Relaxed structures: Pmn21 AgCu2PS4(110) on Fm-3m Mg2Si(111)

2 cells of AgCu2PS4(110) on 7 of Mg2Si(111), with [1-11] along [2-31]; the film is strained by +4.3% and −3.8% in the plane and −0.6% along its normal. The learned potential PET-MAD placed the film on the substrate, for up to three pairs of terminations. DFT then relaxed up to 6 Å on each side of the interface, with the rest of the substrate held and the rest of the film rigid, and the same atoms of each slab alone.

The interface (16 Ag, 32 Cu, 98 Mg, 16 P, 64 S and 49 Si atoms), relaxed in r2SCAN+rVV10:
275
Lattice="-2.2351 11.6139 0 -8.9404 -7.7426 0 0 0 57.6" pbc="T T F"
Mg -8.94 -5.159 7.171
Mg -6.705 -1.288 7.171
Mg -2.235 -1.288 7.171
Mg -8.94 2.583 7.171
Mg -4.47 2.584 7.171
Mg -6.705 6.455 7.171
Mg -2.235 6.455 7.171
Si -6.705 -3.87 7.849
Si -8.94 0.001 7.849
Si -4.47 0.001 7.849
Si 0 0.001 7.849
Si -6.705 3.872 7.849
Si -2.235 3.872 7.849
Si -4.47 7.744 7.849
Mg -8.939 -2.58 8.84
Mg -4.469 -2.58 8.84
Mg -6.704 1.291 8.84
Mg -2.234 1.291 8.84
Mg -8.939 5.163 8.84
Mg -4.469 5.163 8.84
Mg -2.234 9.034 8.84
Mg -8.939 -7.742 10.62
Mg -6.704 -3.871 10.62
Mg -8.939 0 10.62
Mg -4.469 0.001 10.62
Mg -6.704 3.872 10.62
Mg -2.234 3.872 10.62
Mg -4.469 7.743 10.62
Si -8.94 -2.58 11.552
Si -4.47 -2.58 11.552
Si -6.705 1.291 11.552
Si -2.235 1.291 11.552
Si -8.94 5.162 11.552
Si -4.47 5.162 11.552
Si -2.235 9.034 11.552
Mg -8.94 -5.162 12.448
Mg -6.705 -1.29 12.448
Mg -2.235 -1.29 12.448
Mg -8.94 2.581 12.448
Mg -4.47 2.581 12.448
Mg -6.705 6.452 12.448
Mg -2.235 6.452 12.448
Mg -8.94 -2.581 14.273
Mg -4.47 -2.581 14.273
Mg -6.705 1.29 14.273
Mg -2.235 1.29 14.273
Mg -8.94 5.162 14.273
Mg -4.47 5.162 14.273
Mg -2.235 9.033 14.273
Si -8.94 -5.162 15.186
Si -6.705 -1.29 15.186
Si -2.235 -1.29 15.186
Si -8.94 2.581 15.186
Si -4.47 2.581 15.186
Si -6.705 6.452 15.186
Si -2.235 6.452 15.186
Mg -6.705 -3.871 16.098
Mg -8.94 0 16.098
Mg -4.47 0 16.098
Mg 0 0 16.098
Mg -6.705 3.871 16.098
Mg -2.235 3.871 16.098
Mg -4.47 7.743 16.098
Mg -8.94 -5.162 17.923
Mg -6.705 -1.29 17.923
Mg -2.235 -1.29 17.923
Mg -8.94 2.581 17.923
Mg -4.47 2.581 17.923
Mg -6.705 6.452 17.923
Mg -2.235 6.452 17.923
Si -6.705 -3.871 18.836
Si -8.94 0 18.836
Si -4.47 0 18.836
Si 0 0 18.836
Si -6.705 3.871 18.836
Si -2.235 3.871 18.836
Si -4.47 7.743 18.836
Mg -8.94 -2.581 19.748
Mg -4.47 -2.581 19.748
Mg -6.705 1.29 19.748
Mg -2.235 1.29 19.748
Mg -8.94 5.162 19.748
Mg -4.47 5.162 19.748
Mg -2.235 9.033 19.748
Mg -6.705 -3.871 21.573
Mg -8.94 0 21.573
Mg -4.47 0 21.573
Mg 0 0 21.573
Mg -6.705 3.871 21.573
Mg -2.235 3.871 21.573
Mg -4.47 7.743 21.573
Si -8.94 -2.581 22.485
Si -4.47 -2.581 22.485
Si -6.705 1.29 22.485
Si -2.235 1.29 22.485
Si -8.94 5.162 22.485
Si -4.47 5.162 22.485
Si -2.235 9.033 22.485
Mg -8.94 -5.162 23.398
Mg -6.705 -1.29 23.398
Mg -2.235 -1.29 23.398
Mg -8.94 2.581 23.398
Mg -4.47 2.581 23.398
Mg -6.705 6.452 23.398
Mg -2.235 6.452 23.398
Mg -8.94 -2.581 25.223
Mg -4.47 -2.581 25.223
Mg -6.705 1.29 25.223
Mg -2.235 1.29 25.223
Mg -8.94 5.162 25.223
Mg -4.47 5.162 25.223
Mg -2.235 9.033 25.223
Si -8.957 -5.167 26.144
Si -6.694 -1.297 26.149
Si -2.236 -1.286 26.134
Si -8.953 2.535 26.125
Si -4.458 2.586 26.085
Si -6.691 6.459 26.09
Si -2.237 6.483 26.209
Mg -6.706 -3.887 27.001
Mg -6.717 3.849 26.971
Mg -2.26 3.902 27.049
Mg -8.901 -0.046 27.095
Mg -4.448 0.025 27.062
Mg -11.163 3.831 27.072
Mg -4.492 7.788 27.067
Mg -4.505 2.575 28.805
Mg -6.744 6.45 28.782
Mg -8.956 -5.26 28.865
Mg -6.649 -1.231 28.903
Mg -2.235 -1.234 28.898
Mg -8.94 2.525 28.858
Mg -2.282 6.449 28.997
Si -6.755 3.834 29.606
Si -6.689 -3.916 29.683
Si -4.441 0.093 29.815
Si -11.162 3.813 29.837
Si -2.313 3.825 29.765
Si -4.544 7.806 29.852
Si -8.865 -0.042 29.993
Mg -8.91 -2.757 30.513
Mg -8.923 5.024 30.539
Mg -4.748 5.16 30.596
Mg -4.514 -2.415 30.688
Mg -6.603 1.447 30.746
Mg -2.195 1.265 30.791
Mg -2.205 9.036 30.773
Ag -6.197 -4.412 32.1
Cu -8.028 -0.555 32.108
Ag -2.523 4.794 32.061
Cu -4.762 8.07 32.22
S -6.07 6.05 32.614
S -6.074 -1.868 32.728
S -2.614 7.456 32.764
S -9.138 -3.314 33.003
S -1.611 1.113 33.422
S -7.146 2.909 33.529
S -7.307 -5.883 33.944
P -9.243 -5.061 34.002
Cu -9.195 3.55 34.033
S -3.965 3.852 33.99
P -5.938 4.562 34.002
S -3.066 -2.279 34.126
Cu -3.633 1.669 34.111
S -8.592 -0.288 34.339
P -5.033 -1.674 34.47
P -1.652 7.939 34.517
S -10.771 2.26 34.832
Cu -1.674 -0.687 34.934
S -5.102 0.339 35.015
Cu -7.178 1.274 35.13
Cu -6.108 -5.091 35.718
Cu -2.728 4.582 35.764
S -6.367 5.388 35.838
S -0.804 3.343 35.889
S -5.881 -2.821 36.01
Ag -4.978 7.589 36.001
Ag -8.351 -2.229 36.081
S -2.549 6.85 36.056
Ag -9.673 3.022 37.03
S -1.732 0.055 37.157
Ag -3.982 1.12 37.202
S -7.356 2.066 37.236
S -7.207 -6.087 37.513
S -3.855 3.592 37.513
Cu -0.519 1.898 37.627
Cu -6.093 3.91 37.568
Cu -5.144 -2.346 38.138
Cu -1.792 7.332 38.138
S -8.561 -0.976 38.389
S -5.208 8.702 38.389
P -1.678 -1.329 38.723
P -7.266 0.607 38.723
S -5.377 -0.201 38.851
S -2.024 9.477 38.851
S -0.967 3.503 39.178
S -6.554 5.439 39.178
P -2.952 4.023 39.317
P -8.54 5.959 39.317
S -6.355 -3.612 39.649
S -3.003 6.066 39.649
Cu -8.406 -2.714 39.912
Cu -5.053 6.965 39.912
S -2.117 -0.439 40.53
Cu -4.1 0.661 40.522
S -7.705 1.497 40.53
Cu -9.688 2.597 40.522
S -3.871 2.919 40.828
S -9.459 4.855 40.828
Ag -0.69 1.653 40.902
Ag -6.277 3.589 40.902
Ag -5.38 -2.833 41.914
Ag -2.028 6.846 41.914
S -8.673 -1.865 42.005
S -5.32 7.813 42.005
S -5.21 -0.32 42.302
Cu -7.445 0.035 42.314
S -1.857 9.358 42.302
Cu -4.093 9.713 42.314
Cu -3.147 3.421 42.927
Cu -8.734 5.356 42.927
S -0.976 2.855 43.179
S -6.563 4.791 43.179
P -8.621 -3.304 43.512
P -5.269 6.374 43.512
S -6.732 -4.113 43.64
S -3.379 5.566 43.64
S -2.322 -0.409 43.967
S -7.909 1.527 43.967
P -4.307 0.111 44.106
P -9.895 2.047 44.106
S -4.358 2.154 44.438
S -9.945 4.09 44.438
Cu -0.82 1.117 44.702
Cu -6.408 3.053 44.702
Cu -5.455 -3.251 45.311
S -9.06 -2.415 45.319
Cu -2.103 6.428 45.311
S -5.707 7.263 45.319
S -5.233 -1.009 45.608
S -1.88 8.67 45.608
Ag -7.63 -0.36 45.657
Ag -4.277 9.318 45.657
S -1.067 2.062 46.747
Ag -3.407 3.006 46.717
S -6.655 3.998 46.747
Ag -8.995 4.942 46.717
S -6.509 -4.14 47.141
S -3.156 5.538 47.141
Cu -8.781 -3.801 47.153
Cu -5.428 5.877 47.153
Cu -4.739 -0.455 47.744
Cu -10.326 1.481 47.744
S -2.464 -0.855 47.802
S -8.052 1.081 47.802
P -1.107 0.627 48.282
P -6.695 2.563 48.282
S -4.826 1.701 48.484
S -10.414 3.636 48.484
Cu -7.487 -0.876 48.579
Cu -4.134 8.802 48.579
S -9.158 -2.337 48.869
S -5.805 7.341 48.869
P -5.569 -3.708 48.955
P -2.216 5.971 48.955
S -5.623 -1.706 49.425
S -2.271 7.972 49.425
Cu -3.308 2.926 49.528
Cu -8.895 4.861 49.528
Ag -8.771 -4.652 49.908
Ag -5.418 5.027 49.908
S -1.657 1.451 50.067
S -7.245 3.387 50.067
S -6.386 -4.771 50.514
S -3.034 4.907 50.514

The strained slab of Pmn21 AgCu2PS4(110) alone (16 Ag, 32 Cu, 16 P and 64 S atoms), relaxed in r2SCAN+rVV10:
128
Lattice="-2.2351 11.6139 0 -8.9404 -7.7426 0 0 0 32" pbc="T T F"
S -9.24 -3.939 6.913
S -5.886 5.736 6.913
S -6.007 -2.103 7.32
S -2.655 7.575 7.32
Ag -5.611 -4.52 7.513
Ag -2.264 5.156 7.513
Cu -8.211 -2.199 7.874
Cu -4.861 7.478 7.874
S -1.587 0.917 8.026
S -7.176 2.852 8.028
P -9.265 -5.264 8.485
P -5.913 4.413 8.486
S -7.335 -6.049 8.579
S -3.983 3.626 8.581
Cu -3.586 1.46 8.782
Cu -9.176 3.398 8.78
S -3.063 -2.241 8.898
S -8.651 -0.305 8.896
P -5.074 -1.779 9.108
P -1.722 7.9 9.107
S -5.207 0.236 9.572
S -10.796 2.172 9.569
Cu -1.66 -0.636 9.681
Cu -7.246 1.296 9.682
Cu -6.11 -5.16 10.283
S -0.764 3.408 10.303
Cu -2.757 4.519 10.284
S -6.352 5.343 10.303
S -5.919 -2.913 10.661
Ag -8.336 -2.165 10.674
S -2.566 6.766 10.661
Ag -4.983 7.512 10.674
Ag -4.022 1.107 11.711
Ag -9.611 3.042 11.707
S -1.729 0.125 11.805
S -7.317 2.061 11.806
S -7.204 -6.08 12.098
Cu -0.498 2.022 12.111
S -3.852 3.598 12.098
Cu -6.086 3.957 12.112
Cu -5.141 -2.339 12.723
Cu -1.789 7.339 12.723
S -8.558 -0.969 12.974
S -5.205 8.709 12.974
P -1.675 -1.322 13.308
P -7.263 0.614 13.308
S -5.374 -0.194 13.436
S -2.021 9.484 13.436
S -0.964 3.51 13.763
S -6.551 5.445 13.763
P -2.949 4.03 13.902
P -8.537 5.965 13.902
S -6.352 -3.606 14.233
S -3 6.073 14.233
Cu -8.403 -2.707 14.497
Cu -5.05 6.971 14.497
S -2.114 -0.432 15.115
Cu -4.097 0.668 15.107
S -7.702 1.503 15.115
Cu -9.685 2.603 15.107
S -3.868 2.926 15.413
S -9.456 4.862 15.413
Ag -0.687 1.66 15.487
Ag -6.274 3.596 15.487
Ag -5.377 -2.826 16.499
Ag -2.025 6.852 16.499
S -8.67 -1.858 16.59
S -5.317 7.82 16.59
S -5.207 -0.313 16.887
Cu -7.442 0.042 16.899
S -1.854 9.365 16.887
Cu -4.09 9.72 16.899
Cu -3.144 3.428 17.512
Cu -8.731 5.363 17.512
S -0.972 2.862 17.764
S -6.56 4.797 17.764
P -8.618 -3.298 18.098
P -5.266 6.381 18.098
S -6.729 -4.106 18.225
S -3.376 5.572 18.225
S -2.319 -0.402 18.552
S -7.906 1.534 18.552
P -4.304 0.118 18.691
P -9.892 2.054 18.691
S -4.355 2.161 19.023
S -9.942 4.097 19.023
Cu -0.817 1.124 19.287
Cu -6.405 3.06 19.287
Cu -5.452 -3.244 19.896
S -9.057 -2.408 19.904
Cu -2.1 6.434 19.896
S -5.704 7.27 19.904
S -5.23 -1.002 20.194
Ag -7.627 -0.354 20.242
S -1.877 8.676 20.194
Ag -4.274 9.325 20.242
S -1.064 2.069 21.332
Ag -3.404 3.013 21.302
S -6.652 4.005 21.332
Ag -8.992 4.948 21.302
S -6.506 -4.134 21.726
Cu -8.778 -3.794 21.738
S -3.153 5.545 21.726
Cu -5.425 5.884 21.738
Cu -4.736 -0.448 22.329
Cu -10.323 1.487 22.329
S -2.461 -0.848 22.387
S -8.049 1.088 22.387
P -1.104 0.634 22.867
P -6.692 2.569 22.867
S -4.823 1.707 23.07
S -10.411 3.643 23.07
Cu -7.484 -0.869 23.164
Cu -4.131 8.809 23.164
P -5.566 -3.701 23.54
S -9.155 -2.33 23.454
P -2.213 5.977 23.54
S -5.802 7.348 23.454
S -5.62 -1.699 24.011
S -2.268 7.979 24.011
Cu -3.305 2.933 24.113
Cu -8.892 4.868 24.113
Ag -8.768 -4.645 24.493
Ag -5.415 5.033 24.493
S -1.654 1.458 24.652
S -7.242 3.394 24.652
S -6.383 -4.764 25.099
S -3.031 4.914 25.099
